Relaxed crystal structures

ZnAuSCl (Pmc21), relaxed in HSEsol:
{"group": "Pmc2_1", "cell": {"a": 3.876, "b": 8.008, "c": 6.301}, "sites": [["Au", "2a", 0, 0.005, 0], ["S", "2a", 0, 0.2066, 0.2562], ["Zn", "2b", 0.5, 0.3506, 0.3294], ["Cl", "2b", 0.5, 0.3866, 0.6951]]}

Cu2ZnTiS4 (P-42m), relaxed in HSEsol:
{"group": "P-42m", "cell": {"a": 5.417, "c": 5.062}, "sites": [["Ti", "1a", 0, 0, 0], ["Zn", "1b", 0.5, 0.5, 0.5], ["Cu", "2e", 0.5, 0, 0], ["S", "4n", 0.2433, 0.2433, 0.2498]]}

Cu2ZnTiS4 (I-42m), relaxed in HSEsol:
{"group": "I-42m", "cell": {"a": 5.327, "c": 10.454}, "sites": [["Zn", "2a", 0, 0, 0], ["Ti", "2b", 0, 0, 0.5], ["Cu", "4d", 0, 0.5, 0.25], ["S", "8i", 0.2553, 0.2553, 0.1261]]}

CsCuZnTiS4 (P2), relaxed in HSEsol:
{"group": "P2", "cell": {"a": 5.329, "b": 5.439, "c": 7.934, "beta": 110.11}, "sites": [["Ti", "1a", 0, 0, 0], ["Cu", "1a", 0, 0.5003, 0], ["Zn", "1c", 0.5, 0.511, 0], ["Cs", "1b", 0, 0.268, 0.5], ["S", "2e", 0.3326, 0.2428, 0.1745], ["S", "2e", 0.8533, 0.7591, 0.1793]]}

CsZn2AlTe4 (P2/c), relaxed in HSEsol:
{"group": "P2/c", "cell": {"a": 8.57, "b": 6.221, "c": 12.121, "beta": 109.97}, "sites": [["Cs", "2f", 0.5, -0.0369, 0.25], ["Al", "2e", 0, 0.2546, 0.25], ["Zn", "4g", 0.001, 0.2542, 0.977], ["Te", "4g", 0.197, 0.4705, 0.1687], ["Te", "4g", 0.1913, 0.0273, 0.4251]]}

CsAgZnTiS4 (P2), relaxed in HSEsol:
{"group": "P2", "cell": {"a": 5.696, "b": 5.836, "c": 7.737, "beta": 113.19}, "sites": [["Ti", "1a", 0, 0, 0], ["Ag", "1a", 0, 0.5013, 0], ["Zn", "1c", 0.5, -0.0084, 0], ["Cs", "1b", 0, 0.2888, 0.5], ["S", "2e", 0.3377, 0.2114, 0.1826], ["S", "2e", 0.8629, 0.7903, 0.1868]]}

CsCuZnTiS4 (P2), relaxed in HSEsol:
{"group": "P2", "cell": {"a": 5.632, "b": 5.463, "c": 7.828, "beta": 112.56}, "sites": [["Ti", "1a", 0, 0, 0], ["Cu", "1a", 0, 0.4999, 0], ["Zn", "1c", 0.5, 0.9936, 0], ["Cs", "1b", 0, 0.2718, 0.5], ["S", "2e", 0.329, 0.2377, 0.1743], ["S", "2e", 0.86, 0.7636, 0.1767]]}

CsCuZnTiSe4 (P2), relaxed in HSEsol:
{"group": "P2", "cell": {"a": 5.822, "b": 5.635, "c": 8.083, "beta": 112}, "sites": [["Ti", "1a", 0, 0, 0], ["Cu", "1a", 0, 0.4994, 0], ["Zn", "1c", 0.5, 0.9946, 0], ["Cs", "1b", 0, 0.2631, 0.5], ["Se", "2e", 0.3331, 0.241, 0.1823], ["Se", "2e", 0.859, 0.76, 0.1837]]}

CsCuZnTiS4 (Pc), relaxed in HSEsol:
{"group": "Pc", "cell": {"a": 7.798, "b": 5.477, "c": 10.857, "beta": 108.82}, "sites": [["Cs", "2a", 0.5, 0.976, 0.24], ["Zn", "2a", 0.0054, 0.2585, 0.2499], ["Ti", "2a", 0.0053, 0.2553, 0.9833], ["Cu", "2a", 0.0032, 0.7544, 1.0099], ["S", "2a", 0.1829, 0.476, 0.1508], ["S", "2a", 0.8279, 0.0341, 0.0682], ["S", "2a", 0.1827, 1.0051, 0.4162], ["S", "2a", 0.8217, 0.4882, 0.3355]]}

CsCuZnTiSe4 (Pc), relaxed in HSEsol:
{"group": "Pc", "cell": {"a": 8.101, "b": 5.651, "c": 11.285, "beta": 109.4}, "sites": [["Cs", "2a", 0.5, 0.9829, 0.242], ["Zn", "2a", 0.0048, 0.258, 0.2518], ["Ti", "2a", 0.004, 0.2553, 0.9876], ["Cu", "2a", 0.0036, 0.7551, 0.0057], ["Se", "2a", 0.1883, 0.4819, 0.1568], ["Se", "2a", 0.8211, 0.027, 0.0692], ["Se", "2a", 0.1894, -0.0004, 0.4189], ["Se", "2a", 0.8134, 0.4918, 0.3326]]}

CsCuZnTiSe4 (Ama2), relaxed in HSEsol:
{"group": "Ama2", "cell": {"a": 7.791, "b": 19.487, "c": 5.841}, "sites": [["Cs", "4b", 0.25, 0.8139, 0.75], ["Cu", "4a", 0, 0, 0.0207], ["Zn", "4b", 0.25, 0.0978, 0.4998], ["Ti", "4b", 0.25, 0.1045, 0.0006], ["Se", "4b", 0.25, 0.199, 0.7495], ["Se", "4b", 0.25, 0.0017, 0.7726], ["Se", "8c", 0.0032, 0.1048, 0.2401]]}

CsCuZnTiSe4 (Ama2), relaxed in HSEsol:
{"group": "Ama2", "cell": {"a": 7.803, "b": 20.154, "c": 5.644}, "sites": [["Cs", "4b", 0.25, 0.8153, 0.75], ["Zn", "4a", 0, 0, 0.039], ["Cu", "4b", 0.25, 0.1032, 0.5004], ["Ti", "4b", 0.25, 0.1088, -0.0008], ["Se", "4b", 0.25, 0.2001, 0.7513], ["Se", "4b", 0.25, 0.0073, 0.7643], ["Se", "8c", 0.0008, 0.1055, 0.2442]]}

CsZn2AlTe4 (Ama2), relaxed in HSEsol:
{"group": "Ama2", "cell": {"a": 8.324, "b": 21.513, "c": 6.236}, "sites": [["Cs", "4b", 0.25, 0.8139, 0.75], ["Zn", "4a", 0, 0, 0.0492], ["Zn", "4b", 0.25, 0.1032, 0.509], ["Al", "4b", 0.25, 0.114, 0.0057], ["Te", "4b", 0.25, 0.2045, 0.7427], ["Te", "4b", 0.25, 0.0058, 0.7796], ["Te", "8c", 0.9957, 0.1059, 0.2525]]}
